Relaxed structures: Y5N

A uniaxial stress strained Y5N along [1-100]. Positive strain is tensile. The atoms and the rest of the lattice relaxed, so that the only stress is the imposed one.

Y5N (R-3m), relaxed in PBEsol:
{"group": "R-3m", "cell": {"a": 3.474, "c": 44.016}, "sites": [["N", "3b", 0, 0, 0.5], ["Y", "3a", 0, 0, 0], ["Y", "6c", 0, 0, 0.1967], ["Y", "6c", 0, 0, 0.3985]]}

Y5N (R-3m), relaxed in HSE06:
{"group": "R-3m", "cell": {"a": 3.539, "c": 44.713}, "sites": [["N", "3b", 0, 0, 0.5], ["Y", "3a", 0, 0, 0], ["Y", "6c", 0, 0, 0.1963], ["Y", "6c", 0, 0, 0.3992]]}

Y5N (R-3m), -0.75% uniaxial strain along [1-100], relaxed in r2SCAN:
{"group": "C2/m", "cell": {"a": 6.082, "b": 3.548, "c": 15.05, "beta": 97.39}, "sites": [["N", "2d", 0, 0.5, 0.5], ["Y", "2a", 0, 0, 0], ["Y", "4i", 0.1001, 0.5, 0.8024], ["Y", "4i", 0.1955, 0, 0.5894]]}

Y5N (R-3m), -0.75% uniaxial strain along [1-100], relaxed in PBEsol:
{"group": "C2/m", "cell": {"a": 5.973, "b": 3.484, "c": 14.814, "beta": 97.58}, "sites": [["N", "2d", 0, 0.5, 0.5], ["Y", "2a", 0, 0, 0], ["Y", "4i", 0.1003, 0.5, 0.8045], ["Y", "4i", 0.1962, 0, 0.5903]]}

Y5N (R-3m), -0.75% uniaxial strain along [1-100], relaxed in HSE06:
{"group": "C2/m", "cell": {"a": 6.084, "b": 3.549, "c": 15.04, "beta": 97.43}, "sites": [["N", "2d", 0, 0.5, 0.5], ["Y", "2a", 0, 0, 0], ["Y", "4i", 0.1005, 0.5, 0.8023], ["Y", "4i", 0.1955, 0, 0.5889]]}

Y5N (R-3m), -1.5% uniaxial strain along [1-100], relaxed in r2SCAN:
{"group": "C2/m", "cell": {"a": 6.036, "b": 3.56, "c": 15.041, "beta": 96.96}, "sites": [["N", "2d", 0, 0.5, 0.5], ["Y", "2a", 0, 0, 0], ["Y", "4i", 0.0993, 0.5, 0.8024], ["Y", "4i", 0.1943, 0, 0.5895]]}

Y5N (R-3m), -1.5% uniaxial strain along [1-100], relaxed in HSE06:
{"group": "C2/m", "cell": {"a": 6.038, "b": 3.56, "c": 15.036, "beta": 97.02}, "sites": [["N", "2d", 0, 0.5, 0.5], ["Y", "2a", 0, 0, 0], ["Y", "4i", 0.1001, 0.5, 0.8022], ["Y", "4i", 0.1946, 0, 0.589]]}

Y5N (R-3m), -2.25% uniaxial strain along [1-100], relaxed in r2SCAN:
{"group": "C2/m", "cell": {"a": 5.99, "b": 3.571, "c": 15.037, "beta": 96.54}, "sites": [["N", "2d", 0, 0.5, 0.5], ["Y", "2a", 0, 0, 0], ["Y", "4i", 0.0984, 0.5, 0.8024], ["Y", "4i", 0.1931, 0, 0.5896]]}

Y5N (R-3m), -2.25% uniaxial strain along [1-100], relaxed in PBEsol:
{"group": "C2/m", "cell": {"a": 5.882, "b": 3.503, "c": 14.823, "beta": 97.13}, "sites": [["N", "2d", 0, 0.5, 0.5], ["Y", "2a", 0, 0, 0], ["Y", "4i", 0.0976, 0.5, 0.8045], ["Y", "4i", 0.1949, 0, 0.5904]]}

Y5N (R-3m), -2.25% uniaxial strain along [1-100], relaxed in HSE06:
{"group": "C2/m", "cell": {"a": 5.992, "b": 3.571, "c": 15.03, "beta": 96.58}, "sites": [["N", "2d", 0, 0.5, 0.5], ["Y", "2a", 0, 0, 0], ["Y", "4i", 0.0998, 0.5, 0.8022], ["Y", "4i", 0.1934, 0, 0.5891]]}

Y5N (R-3m), -2.25% uniaxial strain along [1-100], other dimensions held, relaxed in r2SCAN:
{"group": "C2/m", "cell": {"a": 5.99, "b": 3.538, "c": 15.044, "beta": 97.63}, "sites": [["N", "2d", 0, 0.5, 0.5], ["Y", "2a", 0, 0, 0], ["Y", "4i", 0.0976, 0.5, 0.8026], ["Y", "4i", 0.1965, 0, 0.5899]]}

Y5N (R-3m), -2.25% uniaxial strain along [1-100], other dimensions held, relaxed in PBEsol:
{"group": "C2/m", "cell": {"a": 5.883, "b": 3.474, "c": 14.803, "beta": 97.61}, "sites": [["N", "2d", 0, 0.5, 0.5], ["Y", "2a", 0, 0, 0], ["Y", "4i", 0.0974, 0.5, 0.8047], ["Y", "4i", 0.1966, 0, 0.5908]]}

Y5N (R-3m), -2.25% uniaxial strain along [1-100], other dimensions held, relaxed in HSE06:
{"group": "C2/m", "cell": {"a": 5.992, "b": 3.539, "c": 15.038, "beta": 97.63}, "sites": [["N", "2d", 0, 0.5, 0.5], ["Y", "2a", 0, 0, 0], ["Y", "4i", 0.0989, 0.5, 0.8024], ["Y", "4i", 0.1966, 0, 0.5894]]}
